Relaxed structures from a DFT study of interstitial O near the interface of amorphous SiO2 on amorphous InGaZnO4

They can include metastable forms and reference structures, such as a clean host or a free molecule. Learned potentials proposed many of the starting structures, and made any amorphous part.

A periodic cell (Ga20In20O151Si35Zn20, charge -1, net moment 1 μB), relaxed in r2SCAN:
246
Lattice="11 0 0 0 11 0 0 0 26.3236" pbc="T T T"
O 6.84 4.517 0.013
O 4.712 10.316 0.044
O 7.518 9.874 0.165
Si 9.204 9.966 0.164
O 9.599 0.47 0.435
O 6.705 1.857 0.398
O 1.481 7.557 0.443
O 4.606 3.682 0.543
Zn 0.375 5.87 0.535
Zn 8.848 2.137 0.643
Ga 6.253 0.128 0.731
O 2.171 2.483 0.764
O 9.485 6.188 0.843
O 2.031 10.408 0.764
In 5.247 5.737 0.863
O 6.502 7.353 1.207
O 9.92 8.993 1.252
Ga 0.741 8.984 1.628
Zn 2.971 3.867 2.014
O 9.04 3.342 2.139
O 1.055 4.784 2.132
In 2.02 0.998 2.291
In 8.274 6.937 2.296
O 6.14 10.782 2.514
O 3.252 8.325 2.61
O 4.323 5.309 2.693
Ga 10.704 3.649 2.847
Zn 4.863 9.332 2.787
O 0.848 10.393 3.049
O 0.439 2.037 3.213
O 6.036 2.801 3.194
O 0.745 7.971 3.284
O 3.529 10.848 3.405
O 3.169 2.549 3.481
Zn 7.913 2.525 3.462
O 9.87 6.131 3.635
Zn 0.957 6.066 3.669
O 8.175 8.492 3.717
Ga 5.629 4.482 3.784
O 7.07 5.676 3.814
Zn 3.862 6.929 3.804
Ga 2.255 9.385 3.818
Zn 7.557 10.286 3.857
In 5.049 1.151 4.037
O 8.612 0.884 4.195
O 5.262 8.185 4.448
In 10.711 0.648 4.622
O 10.388 4.161 4.649
In 10.057 8.079 4.686
O 2.472 6.144 4.904
Zn 6.923 7.477 5.122
Ga 2.602 2.27 5.226
In 8.553 5.027 5.313
O 6.287 10.911 5.29
O 1.649 0.771 5.521
O 4.849 4.643 5.453
O 7.357 3.27 5.581
O 2.566 9.053 5.591
O 10.388 9.856 5.646
O 4.3 1.902 5.926
O 8.607 6.996 6.019
Zn 5.101 9.374 6.008
O 0.217 7.042 6.158
In 7.944 1.266 6.317
Ga 3.221 5.04 6.281
O 10.084 1.839 6.351
O 1.94 3.623 6.361
Zn 10.916 3.603 6.524
Ga 1.925 7.571 6.484
Ga 5.732 3.591 6.752
O 6.261 8.027 7.082
In 2.045 10.543 7.164
O 9.485 4.811 7.34
O 3.064 6.45 7.427
Ga 10.005 6.697 7.536
Zn 10.053 9.879 7.533
O 4.262 10.203 7.539
O 6.2 1.891 7.596
O 8.166 10.626 7.623
Ga 4.558 1.028 7.68
O 6.624 4.977 7.728
O 4.076 3.945 7.904
Ga 7.579 8.913 7.986
O 1.66 8.679 8.153
O 2.795 1.293 8.264
Zn 10.361 1.625 8.376
Ga 2.437 3.081 8.406
Zn 5.731 6.656 8.436
O 9.282 8.221 8.371
O 0.354 10.996 8.416
O 8.546 2.278 8.52
Ga 8.022 4.085 8.604
O 0.574 3.283 8.719
O 0.382 6.213 8.814
Ga 6.921 1.48 9.391
In 2.315 7.006 9.38
O 4.375 7.669 9.517
O 5.112 0.739 9.657
Ga 10.798 4.711 9.657
O 6.86 9.098 9.688
In 4.783 9.65 9.719
Zn 4.882 4.136 9.819
O 6.659 3.318 9.936
Zn 0.953 9.673 9.906
O 8.967 4.945 9.97
O 3.152 3.093 10.23
O 6.288 6.13 10.466
O 3.49 5.603 10.582
O 2.877 10.155 10.724
O 10.359 10.365 10.829
O 7.717 0.724 10.9
In 3.144 1.168 10.902
In 8.422 9.64 10.916
O 1.403 8.051 11.082
Ga 7.939 5.883 11.243
O 0.556 4.997 11.328
Ga 4.775 6.768 11.332
O 9.791 2.567 11.42
Zn 2.39 4.304 11.526
O 8.983 7.335 11.68
Ga 10.588 0.936 11.788
In 7.754 2.727 11.786
O 1.285 1.637 11.936
O 4.755 8.522 12.066
In 0.153 6.936 12.327
O 5.731 2.543 12.364
Zn 10.614 3.86 12.621
O 7.614 4.689 12.614
In 2.692 8.98 12.699
O 7.58 9.487 12.831
O 3.608 1.133 13.005
O 4.56 5.739 13.094
O 9.93 0.092 13.368
O 2.182 6.894 13.392
Si 5.1 1.556 13.521
O 2.442 4.188 13.463
Ga 5.754 9.222 13.531
Zn 7.901 0.262 13.588
O 10.249 5.528 13.643
Zn 8.522 7.925 13.569
O 5.922 0.153 13.654
O 10.423 8.427 13.679
O 1.374 10.218 13.757
In 5.944 4.233 13.891
Si 3.101 5.646 13.898
In 1.908 2.022 13.966
O 8.212 2.128 13.988
Si 10.832 9.93 14.116
O 10.862 2.698 14.154
O 6.636 7.783 14.417
O 4.062 9.24 14.509
O 5.056 2.545 14.776
Si 9.455 2.56 14.961
Si 9.75 5.467 15.177
O 8.645 6.663 15.405
O 9.077 4.042 15.52
O 6.343 5.311 15.538
O 3.391 5.661 15.495
Si 6.989 6.743 15.623
O 10.339 10.06 15.673
O 2.073 1.995 15.959
O 0.018 5.69 16.141
Si 4.032 9.693 16.078
O 9.677 1.564 16.214
O 5.354 10.597 16.29
O 2.715 10.504 16.526
O 7.872 10.751 16.514
Si 9.473 0.017 16.64
Si 3.566 5.122 17.015
Si 2.442 0.998 17.138
O 4.371 3.745 17.065
O 6.639 7.401 17.058
O 4.2 8.449 17.085
Si 6.484 0.184 17.258
O 6.295 1.788 17.388
O 2.069 4.949 17.641
Si 0.548 5.497 17.64
Si 4.942 2.526 17.926
Si 5.239 7.499 17.873
O 3.766 1.417 17.997
O 4.429 6.112 17.975
O 1.256 0.94 18.243
O 9.927 10.743 18.159
O 0.513 6.978 18.306
O 10.562 4.518 18.485
O 6.407 10.55 18.751
Si 10.898 0.686 19.05
O 10.036 2.038 19.292
O 5.693 8.081 19.326
O 5.34 3.076 19.407
O 2.546 8.114 19.61
Si 1.117 7.357 19.74
Si 10.303 3.551 19.756
Si 5.819 9.603 19.914
O 3.08 3.919 20.42
O 4.292 9.958 20.351
O 0.12 8.346 20.543
O 0.222 10.987 20.465
O 1.351 5.992 20.562
O 0.613 3.486 20.685
Si 4.665 3.81 20.66
O 9.081 4.094 20.698
O 5.173 5.339 20.85
Si 3.277 8.822 20.879
Si 1.753 4.526 21.083
O 6.681 9.75 21.265
Si 0.546 9.691 21.36
O 3.993 7.645 21.75
O 2.123 9.568 21.732
O 4.947 2.976 22.015
Si 4.956 6.385 22.063
Si 8.791 3.925 22.284
O 6.438 6.924 22.36
O 7.523 2.964 22.517
O 1.901 4.66 22.677
O 10.761 9.781 22.748
Si 6.696 10.311 22.808
O 6.024 0.785 22.89
O 8.848 7.986 22.868
Si 6.083 2.385 22.995
O 10.128 3.392 23.015
O 8.473 5.362 23.029
O 8.275 10.549 23.144
Si 7.777 6.841 23.218
O 4.33 5.547 23.331
Si 9.376 9.417 23.462
O 6.025 9.297 23.844
Si 2.871 5.053 23.893
O 5.762 2.869 24.508
Si 10.537 3.42 24.594
O 2.278 6.361 24.662
O 2.919 3.713 24.817
O 7.448 6.861 24.81
O 0.71 2.343 24.864
O 2.818 9.097 25.017
O 9.633 9.331 25.043
O 2.958 0.926 25.128
O 10.865 4.921 25.152
O 9.105 3.14 25.341
Si 2.224 2.368 25.47
In 8.644 5.242 25.605
Si 2.694 7.589 25.649
In 6.131 8.391 25.675
Si 3.125 10.466 25.877
Si 5.934 3.169 26.09
O 4.247 7.229 26.076

A periodic cell (Ga20In20O151Si35Zn20, charge +1, net moment 1 μB), relaxed in HSE06:
246
Lattice="11 0 0 0 11 0 0 0 26.3236" pbc="T T T"
Si 9.277 10.036 0.1
O 7.616 10.056 0.111
O 4.653 10.252 0.086
O 6.632 1.844 0.41
O 9.836 0.515 0.547
Zn 0.381 5.733 0.464
O 1.598 7.353 0.528
Zn 8.678 2.113 0.587
O 1.872 2.264 0.574
O 4.523 3.63 0.621
Ga 6.184 0.102 0.739
O 1.944 10.229 0.695
O 9.495 6.009 0.88
In 5.422 5.751 1.02
O 6.62 7.496 1.108
O 9.928 8.992 1.146
In 0.753 0.701 1.516
Zn 2.713 3.589 1.752
In 8.589 7.527 1.855
Ga 1.085 8.565 1.928
O 0.963 4.641 2.069
O 8.962 3.188 2.159
O 6.143 10.649 2.493
O 4.197 5.446 2.649
Ga 10.605 3.587 2.83
O 6.806 5.094 2.848
O 2.8 8.483 2.848
Zn 4.643 9.356 2.751
O 0.358 1.932 3.127
O 0.067 7.393 3.062
O 0.678 10.156 3.055
O 5.838 2.63 3.244
O 3.604 10.971 3.349
O 7.774 5.771 3.378
Zn 7.729 2.64 3.514
O 3.1 3.082 3.624
O 8.259 8.594 3.617
Ga 4.731 4.01 3.696
Zn 0.918 5.795 3.805
Zn 3.711 6.987 3.786
Zn 7.599 10.351 3.815
In 5.178 0.935 4.15
Ga 2.25 10.024 4.073
O 8.552 0.973 4.257
O 5.2 8.17 4.346
O 10.453 4.475 4.494
In 10.641 0.708 4.679
In 10.05 8.171 4.706
O 2.426 6.146 4.963
Zn 6.941 7.68 4.995
Ga 2.609 2.225 5.17
O 1.715 0.627 5.336
O 4.849 4.662 5.428
O 6.361 10.739 5.362
O 7.386 3.297 5.513
In 8.574 4.969 5.456
O 2.566 9.104 5.64
O 8.569 6.967 5.69
O 10.398 9.914 5.663
O 4.283 1.82 5.859
Zn 5.059 9.288 6.042
O 0.196 7.097 6.139
O 10.155 1.939 6.324
Ga 3.231 5.029 6.324
In 8.005 1.314 6.373
O 1.965 3.573 6.35
Zn 10.985 3.704 6.434
Ga 1.929 7.581 6.479
Ga 5.765 3.654 6.731
O 6.332 8.039 7.039
In 2.073 10.531 7.24
O 9.584 4.886 7.323
O 3.05 6.463 7.431
O 6.207 1.94 7.516
Ga 10.158 6.698 7.622
Zn 10.092 9.891 7.576
O 4.273 10.195 7.555
O 8.225 10.67 7.641
Ga 4.585 1.024 7.656
O 6.721 5.002 7.664
O 4.1 3.951 7.882
Ga 7.589 8.979 7.978
O 2.81 1.312 8.149
O 9.273 8.191 8.223
O 1.629 8.667 8.168
O 0.382 0.032 8.411
Zn 10.414 1.692 8.378
O 8.553 2.315 8.444
Ga 2.458 3.071 8.41
Zn 5.834 6.705 8.472
O 0.612 3.3 8.741
Ga 8.014 4.096 8.666
O 0.467 6.201 8.86
Ga 6.917 1.517 9.361
In 2.382 7.045 9.403
O 4.426 7.698 9.511
O 5.141 0.763 9.583
Ga 10.849 4.702 9.703
O 6.904 9.138 9.682
Zn 4.879 4.117 9.841
In 4.815 9.678 9.752
O 6.674 3.34 9.912
O 9.017 4.974 9.944
Zn 0.974 9.688 9.982
O 3.164 3.064 10.219
O 6.354 6.172 10.451
O 3.559 5.601 10.562
O 2.921 10.191 10.714
O 7.724 0.765 10.833
O 10.357 10.412 10.821
In 3.153 1.182 10.997
In 8.407 9.738 10.972
O 1.455 8.053 11.107
Ga 7.99 5.885 11.258
Ga 4.832 6.768 11.344
O 9.805 2.564 11.431
O 0.592 5 11.358
Zn 2.432 4.327 11.521
O 9.028 7.325 11.694
Ga 10.616 0.947 11.848
In 7.774 2.671 11.834
O 1.31 1.647 11.982
O 4.784 8.526 12.071
O 5.75 2.521 12.335
In 0.19 6.941 12.361
Zn 10.611 3.869 12.642
O 7.631 4.655 12.577
In 2.736 8.944 12.759
O 7.617 9.515 12.869
O 3.639 1.165 13.051
O 4.606 5.739 13.081
O 9.958 0.07 13.391
O 2.505 4.19 13.45
O 2.232 6.88 13.396
Si 5.149 1.566 13.53
O 10.261 5.534 13.65
Zn 8.56 7.924 13.576
Ga 5.785 9.219 13.554
O 5.95 0.156 13.667
O 10.459 8.418 13.695
O 1.404 10.185 13.746
Zn 7.931 0.222 13.819
In 5.998 4.251 13.9
Si 3.157 5.64 13.905
In 1.946 2.086 13.999
O 8.26 2.118 14.007
Si 10.871 9.916 14.137
O 10.891 2.701 14.159
O 6.682 7.782 14.415
O 4.106 9.228 14.526
O 5.154 2.569 14.766
Si 9.496 2.567 14.983
Si 9.782 5.474 15.191
O 8.683 6.67 15.417
O 9.113 4.047 15.528
O 6.394 5.323 15.53
O 3.448 5.638 15.491
Si 7.033 6.752 15.633
O 10.37 10.055 15.688
O 2.144 2.004 15.962
O 0.061 5.693 16.13
Si 4.071 9.688 16.097
O 9.726 1.56 16.219
O 5.394 10.591 16.296
O 2.753 10.504 16.515
O 7.901 10.784 16.482
Si 9.511 0.019 16.654
Si 3.602 5.109 17.019
Si 2.479 0.992 17.136
O 4.398 3.727 17.079
O 6.672 7.411 17.057
O 4.236 8.449 17.101
Si 6.514 0.18 17.274
O 6.312 1.775 17.434
O 2.1 4.955 17.626
Si 0.582 5.504 17.632
Si 5.274 7.487 17.876
O 3.787 1.399 18.015
Si 4.954 2.513 17.956
O 4.471 6.1 17.963
O 1.263 0.941 18.195
O 9.939 10.746 18.174
O 0.548 6.982 18.292
O 10.582 4.534 18.468
O 6.455 10.512 18.748
Si 10.926 0.707 19.032
O 10.059 2.053 19.258
O 5.734 8.051 19.331
O 5.313 3.067 19.441
O 2.576 8.073 19.623
Si 10.29 3.566 19.727
Si 1.12 7.373 19.732
Si 5.851 9.572 19.908
O 0.298 0.044 20.446
O 3.058 4.024 20.401
O 4.327 9.915 20.352
O 0.135 8.411 20.479
O 9.018 4.074 20.625
O 1.278 6.034 20.611
O 0.578 3.523 20.689
Si 4.628 3.819 20.671
O 5.23 5.309 20.899
Si 3.306 8.788 20.883
Si 1.713 4.566 21.082
Si 0.594 9.727 21.311
O 6.705 9.724 21.264
O 2.154 9.555 21.72
O 4.003 7.611 21.773
O 4.812 2.954 22.028
Si 4.966 6.356 22.096
Si 8.701 3.944 22.202
O 7.377 3.083 22.504
O 6.418 6.935 22.466
O 1.874 4.643 22.681
O 10.784 9.827 22.683
O 6.019 0.801 22.819
Si 6.712 10.344 22.773
O 9.995 3.323 22.936
O 8.508 5.399 22.95
O 8.854 8.043 22.879
Si 5.987 2.393 22.974
O 8.286 10.607 23.095
Si 7.824 6.857 23.21
O 4.319 5.489 23.34
Si 9.402 9.492 23.389
Si 2.881 4.937 23.883
O 6.055 9.372 23.865
O 5.643 2.775 24.519
Si 10.453 3.327 24.482
O 0.622 2.214 24.638
O 2.889 3.539 24.744
O 2.325 6.177 24.777
O 7.564 6.86 24.82
O 2.86 0.753 25.038
O 2.856 8.927 25.039
O 9.721 9.517 24.97
O 10.8 4.799 25.093
Si 2.114 2.204 25.28
O 9.054 3.046 25.3
In 8.613 5.16 25.596
In 6.15 8.373 25.597
Si 2.78 7.43 25.699
Si 3.081 10.338 25.85
Si 5.806 3.139 26.083
O 4.333 7.15 26.147
O 6.739 4.482 26.24

A periodic cell (Ga20In20O151Si35Zn20), relaxed in HSE06:
246
Lattice="11 0 0 0 11 0 0 0 26.3236" pbc="T T T"
O 6.828 4.487 0.076
Si 9.338 9.991 0.119
O 4.673 10.271 0.12
O 7.677 10.04 0.163
O 6.688 1.834 0.382
Zn 0.511 5.704 0.395
O 9.915 0.471 0.519
Zn 8.741 2.043 0.497
O 1.921 2.331 0.577
O 4.573 3.642 0.633
O 1.627 7.379 0.56
Ga 6.223 0.1 0.729
O 1.958 10.284 0.682
O 9.648 5.974 0.831
O 6.81 7.419 1.073
O 10.025 8.936 1.135
In 5.523 5.779 1.206
In 0.817 0.767 1.531
Zn 2.8 3.678 1.793
In 8.744 7.364 1.946
Ga 0.935 8.601 1.922
O 9.095 3.1 2.043
O 1.013 4.683 2.072
O 6.08 10.729 2.491
O 4.021 5.475 2.602
Zn 4.525 9.472 2.726
Ga 10.664 3.602 2.788
O 2.66 8.559 2.844
O 0.603 10.23 3.048
O 10.915 7.415 3.1
O 0.46 1.985 3.165
O 5.908 2.791 3.213
O 7.883 5.345 3.246
O 6.47 5.688 3.35
O 3.538 0.05 3.388
Zn 7.791 2.764 3.403
O 8.174 8.597 3.519
O 3.233 3.086 3.628
Ga 4.83 4.191 3.717
Zn 3.566 7.054 3.737
Zn 0.843 5.839 3.801
Zn 7.555 10.377 3.781
In 5.148 1.091 4.074
Ga 2.17 10.07 4.08
O 8.525 1.025 4.17
O 5.054 8.268 4.276
O 10.44 4.475 4.458
Zn 6.761 7.434 4.541
In 10.592 0.728 4.635
In 9.864 8.171 4.78
O 2.341 6.191 4.968
Ga 2.58 2.249 5.122
O 1.661 0.661 5.344
In 8.502 4.987 5.337
O 6.332 10.862 5.307
O 4.777 4.717 5.486
O 7.315 3.299 5.571
O 8.321 6.977 5.596
O 2.385 9.117 5.637
O 10.261 9.947 5.639
O 4.251 1.855 5.856
Zn 5.159 9.325 5.994
O 0.072 7.1 6.161
In 7.924 1.312 6.31
O 10.084 1.944 6.292
O 1.896 3.574 6.315
Ga 3.143 5.032 6.324
Zn 10.911 3.712 6.364
Ga 1.824 7.579 6.471
Ga 5.712 3.658 6.731
O 6.212 8.053 7.093
In 2.017 10.533 7.226
O 9.487 4.896 7.269
O 2.92 6.45 7.441
O 6.148 1.939 7.542
O 4.238 10.2 7.492
Ga 4.532 1.029 7.616
Zn 10.009 9.916 7.558
O 8.136 10.675 7.627
O 6.617 4.99 7.731
Ga 10.094 6.665 7.669
O 4.017 3.948 7.894
Ga 7.522 8.961 7.942
O 2.766 1.295 8.159
O 9.21 8.186 8.192
O 1.582 8.67 8.2
Zn 10.362 1.699 8.322
O 0.319 0.033 8.386
O 8.51 2.313 8.437
Ga 2.409 3.055 8.418
Zn 5.786 6.7 8.463
Ga 7.979 4.092 8.625
O 0.57 3.287 8.741
O 0.396 6.188 8.903
Ga 6.874 1.512 9.336
In 2.337 7.027 9.411
O 4.376 7.679 9.531
O 5.089 0.745 9.589
Ga 10.817 4.663 9.73
O 6.866 9.137 9.671
In 4.771 9.663 9.658
Zn 4.848 4.11 9.805
O 6.643 3.328 9.925
O 8.984 4.941 9.935
Zn 0.948 9.667 9.96
O 3.136 3.042 10.229
O 6.339 6.182 10.467
O 3.535 5.584 10.574
O 2.9 10.161 10.709
O 7.696 0.771 10.814
O 10.34 10.391 10.82
In 8.373 9.758 10.919
In 3.176 1.151 10.983
O 1.433 8.032 11.124
Ga 7.972 5.867 11.25
Ga 4.811 6.758 11.342
O 9.806 2.542 11.445
O 0.58 4.966 11.375
Zn 2.426 4.3 11.534
O 9.039 7.281 11.696
Ga 10.623 0.924 11.841
In 7.765 2.68 11.793
O 1.319 1.607 11.99
O 4.767 8.494 12.103
O 5.763 2.508 12.365
In 0.179 6.913 12.366
O 7.636 4.641 12.583
Zn 10.602 3.842 12.663
In 2.733 8.924 12.743
O 7.608 9.508 12.826
O 3.652 1.143 13.051
O 4.607 5.715 13.09
O 9.97 0.05 13.395
O 2.231 6.859 13.41
Si 5.156 1.549 13.548
O 2.505 4.171 13.467
Zn 8.557 7.925 13.541
Ga 5.79 9.204 13.549
O 5.961 0.141 13.693
O 10.265 5.508 13.667
O 10.451 8.396 13.705
Zn 7.943 0.223 13.755
O 1.412 10.15 13.762
In 6.002 4.232 13.902
Si 3.161 5.622 13.913
In 1.957 2.061 13.995
O 8.271 2.106 14.016
Si 10.876 9.891 14.141
O 10.904 2.676 14.177
O 6.729 7.791 14.43
O 4.13 9.214 14.547
O 5.148 2.554 14.784
Si 9.506 2.543 14.995
Si 9.799 5.452 15.21
O 6.403 5.326 15.524
O 3.466 5.629 15.502
O 8.71 6.646 15.457
O 9.134 4.023 15.554
Si 7.063 6.745 15.642
O 10.382 10.034 15.695
O 2.164 1.99 15.964
O 0.096 5.67 16.129
Si 4.102 9.68 16.109
O 9.738 1.536 16.233
O 5.419 10.587 16.328
O 2.783 10.494 16.523
O 7.926 10.754 16.537
Si 9.533 10.995 16.669
Si 3.639 5.112 17.03
Si 2.514 0.984 17.135
O 4.437 3.733 17.099
O 6.7 7.404 17.069
O 4.264 8.447 17.126
Si 6.541 0.176 17.302
O 6.348 1.775 17.447
O 2.14 4.961 17.646
Si 0.618 5.493 17.63
Si 5.309 7.491 17.893
O 3.821 1.399 18.012
Si 4.988 2.511 17.967
O 4.506 6.102 17.98
O 1.314 0.922 18.211
O 9.991 10.719 18.182
O 0.557 6.971 18.293
O 10.632 4.507 18.458
O 6.473 10.532 18.789
Si 10.976 0.68 19.039
O 10.12 2.029 19.261
O 5.771 8.063 19.348
O 5.338 3.047 19.46
O 2.585 8.077 19.613
Si 10.348 3.544 19.72
Si 1.135 7.367 19.73
Si 5.864 9.584 19.937
O 4.328 9.915 20.349
O 3.103 4.022 20.45
O 0.341 0.023 20.458
O 0.149 8.396 20.489
O 9.058 4.039 20.586
O 1.311 6.03 20.605
O 0.629 3.524 20.694
Si 4.675 3.805 20.699
O 5.287 5.294 20.907
Si 3.322 8.775 20.878
Si 1.752 4.574 21.108
Si 0.617 9.706 21.328
O 6.685 9.754 21.311
O 4.036 7.596 21.746
O 2.175 9.521 21.738
O 4.872 2.941 22.054
Si 5.01 6.355 22.09
Si 8.752 3.918 22.165
O 7.44 3.042 22.474
O 6.455 6.95 22.452
O 1.906 4.7 22.706
O 10.809 9.816 22.699
Si 6.737 10.345 22.832
O 6.053 0.808 22.941
O 10.055 3.308 22.892
O 8.553 5.388 22.851
O 8.885 8.029 22.853
Si 6.05 2.41 23.017
O 8.322 10.595 23.108
Si 7.872 6.823 23.175
O 4.362 5.505 23.337
Si 9.425 9.466 23.398
Si 2.933 4.958 23.908
O 6.112 9.354 23.924
Si 10.511 3.325 24.441
O 5.756 2.897 24.538
O 0.68 2.214 24.623
O 2.95 3.541 24.724
O 7.621 6.785 24.781
O 2.418 6.177 24.854
O 2.918 0.777 25.042
O 10.867 4.791 25.04
O 9.724 9.449 24.978
O 2.91 8.931 25.075
O 9.098 3.044 25.24
Si 2.167 2.224 25.289
In 8.662 5.129 25.634
In 6.25 8.307 25.629
Si 2.852 7.45 25.779
Si 3.114 10.36 25.866
Si 5.873 3.175 26.132
O 4.402 7.184 26.256

A periodic cell (Ga20In20O151Si35Zn20), relaxed in HSE06:
246
Lattice="11 0 0 0 11 0 0 0 26.3236" pbc="T T T"
O 7.606 10.185 0.007
Si 9.251 10.064 0.109
O 4.666 10.309 0.082
O 6.654 1.908 0.411
O 9.867 0.538 0.519
Zn 0.417 5.755 0.49
Zn 8.69 2.119 0.552
O 1.878 2.289 0.588
O 4.512 3.611 0.648
O 1.638 7.374 0.556
Ga 6.201 0.165 0.728
O 1.955 10.25 0.701
O 9.539 6.085 0.841
O 6.604 7.757 1.093
In 5.635 5.893 1.186
O 9.802 9.042 1.214
In 0.755 0.725 1.519
Zn 2.814 3.587 1.775
In 8.537 7.498 1.901
Ga 1.157 8.58 1.967
O 9.039 3.164 2.126
O 1.017 4.659 2.094
O 6.19 10.744 2.493
O 4.298 5.536 2.68
O 7.364 5.697 2.677
Ga 10.655 3.596 2.824
Zn 4.713 9.418 2.764
O 2.854 8.541 2.855
O 0.11 7.422 3.068
O 0.72 10.186 3.057
O 0.433 1.957 3.157
O 5.96 2.773 3.234
O 3.665 0.029 3.37
Zn 7.833 2.608 3.496
O 3.262 3.123 3.635
O 8.228 8.524 3.703
Ga 4.896 4.168 3.754
Zn 0.93 5.816 3.821
Zn 3.746 7.053 3.821
Zn 7.604 10.31 3.829
O 6.845 5.574 4.025
In 5.226 1.073 4.108
Ga 2.303 10.073 4.076
O 8.614 0.925 4.214
O 5.211 8.266 4.351
O 10.39 4.487 4.472
In 10.679 0.692 4.675
In 10.06 8.157 4.718
Zn 6.913 7.46 4.937
O 2.457 6.16 4.955
Ga 2.659 2.268 5.143
O 1.767 0.661 5.328
O 6.384 10.849 5.347
In 8.452 4.926 5.412
O 4.817 4.652 5.527
O 7.363 3.163 5.596
O 2.544 9.119 5.636
O 10.475 9.893 5.675
O 8.667 6.92 5.789
O 4.327 1.869 5.891
Zn 5.161 9.338 6.023
O 0.235 7.066 6.112
O 10.155 1.899 6.324
O 1.931 3.571 6.323
Ga 3.19 5.018 6.338
In 7.989 1.245 6.366
Zn 10.939 3.684 6.359
Ga 1.943 7.588 6.477
Ga 5.717 3.562 6.753
O 6.33 7.974 7.01
In 2.05 10.526 7.216
O 9.525 4.802 7.298
O 3.048 6.456 7.44
Ga 10.069 6.649 7.498
O 4.294 10.173 7.545
O 6.183 1.872 7.603
Zn 10.094 9.846 7.577
O 8.229 10.591 7.603
Ga 4.561 0.997 7.675
O 6.674 4.937 7.678
O 4.052 3.918 7.93
Ga 7.594 8.901 7.952
O 2.792 1.283 8.158
O 9.278 8.149 8.244
O 1.646 8.666 8.174
O 0.372 0.009 8.415
Zn 10.407 1.675 8.36
Ga 2.433 3.042 8.443
Zn 5.778 6.652 8.428
O 8.539 2.254 8.467
Ga 8.014 4.044 8.629
O 0.602 3.27 8.767
O 0.416 6.184 8.784
Ga 6.882 1.489 9.392
In 2.333 7.008 9.389
O 4.399 7.662 9.51
O 5.085 0.725 9.657
Ga 10.824 4.707 9.66
O 6.887 9.11 9.65
In 4.792 9.638 9.729
Zn 4.865 4.092 9.842
O 6.665 3.312 9.935
O 8.991 4.925 9.937
Zn 0.964 9.668 9.962
O 3.152 3.029 10.253
O 6.322 6.134 10.442
O 3.517 5.581 10.567
O 2.899 10.147 10.745
O 10.344 10.374 10.828
O 7.697 0.732 10.857
In 8.392 9.704 10.93
In 3.179 1.141 11.011
O 1.421 8.021 11.094
Ga 7.965 5.854 11.229
O 0.561 4.99 11.332
Ga 4.803 6.747 11.322
O 9.794 2.524 11.446
Zn 2.397 4.301 11.518
O 9.006 7.291 11.682
Ga 10.613 0.912 11.843
In 7.765 2.67 11.819
O 1.31 1.599 11.991
O 4.771 8.494 12.074
In 0.163 6.92 12.346
O 5.747 2.513 12.359
Zn 10.596 3.851 12.623
O 7.625 4.646 12.581
In 2.718 8.925 12.734
O 7.596 9.488 12.832
O 3.638 1.15 13.075
O 4.591 5.717 13.079
O 9.954 0.047 13.398
O 2.216 6.867 13.39
Si 5.148 1.553 13.55
O 2.481 4.179 13.453
Ga 5.774 9.205 13.541
Zn 8.534 7.903 13.55
O 5.951 0.141 13.668
Zn 7.932 0.212 13.74
O 10.26 5.511 13.652
O 10.429 8.391 13.696
O 1.391 10.138 13.764
In 5.988 4.239 13.896
Si 3.142 5.628 13.898
In 1.934 2.074 13.995
O 8.254 2.101 14.005
Si 10.855 9.883 14.144
O 10.885 2.692 14.155
O 6.681 7.784 14.426
O 4.102 9.226 14.524
O 5.155 2.556 14.786
Si 9.491 2.55 14.976
Si 9.777 5.455 15.19
O 8.676 6.647 15.419
O 9.11 4.028 15.532
O 6.376 5.32 15.527
O 3.434 5.636 15.488
Si 7.029 6.742 15.635
O 10.352 10.028 15.695
O 2.136 2.004 15.962
O 0.052 5.686 16.135
Si 4.072 9.698 16.088
O 9.729 1.544 16.213
O 5.384 10.618 16.287
O 2.752 10.506 16.519
O 7.896 10.779 16.507
Si 9.505 0.007 16.657
Si 3.599 5.122 17.019
Si 2.478 0.996 17.136
O 4.394 3.742 17.089
O 6.678 7.399 17.065
O 4.253 8.467 17.102
Si 6.506 0.196 17.269
O 6.312 1.793 17.434
O 2.099 4.968 17.633
Si 0.578 5.508 17.635
Si 5.281 7.499 17.88
O 3.787 1.409 18.013
Si 4.953 2.524 17.959
O 4.465 6.119 17.962
O 1.269 0.943 18.204
O 9.946 10.748 18.177
O 0.538 6.987 18.295
O 10.588 4.533 18.474
O 6.428 10.533 18.742
Si 10.93 0.708 19.038
O 10.069 2.057 19.27
O 5.74 8.07 19.334
O 5.311 3.07 19.447
O 2.567 8.086 19.622
Si 10.303 3.57 19.739
Si 1.115 7.379 19.735
Si 5.846 9.594 19.911
O 3.069 4.034 20.421
O 4.32 9.921 20.362
O 0.3 0.041 20.451
O 0.128 8.411 20.488
O 9.036 4.09 20.632
O 1.28 6.038 20.608
O 0.595 3.528 20.695
Si 4.64 3.829 20.683
O 5.244 5.32 20.893
Si 3.301 8.79 20.888
Si 1.723 4.577 21.099
O 6.716 9.788 21.25
Si 0.587 9.727 21.324
O 2.148 9.551 21.729
O 4.004 7.611 21.763
O 4.835 2.972 22.04
Si 4.976 6.364 22.095
Si 8.721 3.969 22.213
O 7.4 3.104 22.504
O 6.427 6.948 22.454
O 1.88 4.675 22.695
O 10.778 9.834 22.693
Si 6.717 10.378 22.773
O 6.043 0.843 22.863
O 10.024 3.357 22.935
O 8.853 8.055 22.891
Si 6.01 2.437 23.007
O 8.52 5.423 22.953
O 8.289 10.61 23.123
Si 7.82 6.871 23.227
O 4.327 5.499 23.332
Si 9.406 9.495 23.422
O 6.013 9.382 23.806
Si 2.894 4.958 23.901
O 5.678 2.861 24.537
Si 10.473 3.361 24.488
O 0.629 2.235 24.646
O 2.899 3.551 24.742
O 2.354 6.201 24.795
O 7.544 6.877 24.828
O 2.855 0.771 25.039
O 9.738 9.505 24.997
O 10.836 4.82 25.105
O 2.899 8.936 25.065
Si 2.12 2.225 25.297
O 9.056 3.09 25.28
In 8.628 5.188 25.616
In 6.099 8.443 25.561
Si 2.833 7.436 25.736
Si 3.091 10.362 25.861
Si 5.804 3.206 26.121
O 4.377 7.146 26.176
O 6.738 4.553 26.288
